Relaxed crystal structures

RbKV2F6 (P63/mmc), relaxed in r2SCAN+U:
{"group": "P6_3/mmc", "cell": {"a": 5.936, "c": 9.898}, "sites": [["Rb", "2a", 0, 0, 0], ["K", "2c", "1/3", "2/3", 0.25], ["V", "4f", "1/3", "2/3", 0.6153], ["F", "6g", 0.5, 0, 0], ["F", "6h", 0.1776, 0.3552, 0.75]]}

Rb3V2F9 (R3m), relaxed in r2SCAN+U:
{"group": "R3m", "cell": {"a": 6.032, "c": 22.292}, "sites": [["Rb", "3a", 0, 0, 0.2222], ["Rb", "3a", 0, 0, 0.4623], ["Rb", "3a", 0, 0, 0.671], ["V", "3a", 0, 0, 0.0614], ["V", "3a", 0, 0, 0.9321], ["F", "9b", 0.1402, 0.8598, -0.0029], ["F", "9b", 0.8478, 0.1522, 0.1053], ["F", "9b", 0.8397, 0.1603, 0.8947]]}
